Relaxed crystal structures

TiNbN2 (P4/mmm), relaxed in r2SCAN:
{"group": "P4/mmm", "cell": {"a": 3.066, "c": 4.324}, "sites": [["Ti", "1a", 0, 0, 0], ["Nb", "1d", 0.5, 0.5, 0.5], ["N", "1b", 0, 0, 0.5], ["N", "1c", 0.5, 0.5, 0]]}

Ti4CO (P-3m1), relaxed in r2SCAN:
{"group": "P-3m1", "cell": {"a": 3.016, "c": 9.625}, "sites": [["C", "1a", 0, 0, 0], ["O", "1b", 0, 0, 0.5], ["Ti", "2d", "1/3", "2/3", 0.1244], ["Ti", "2d", "1/3", "2/3", 0.6276]]}
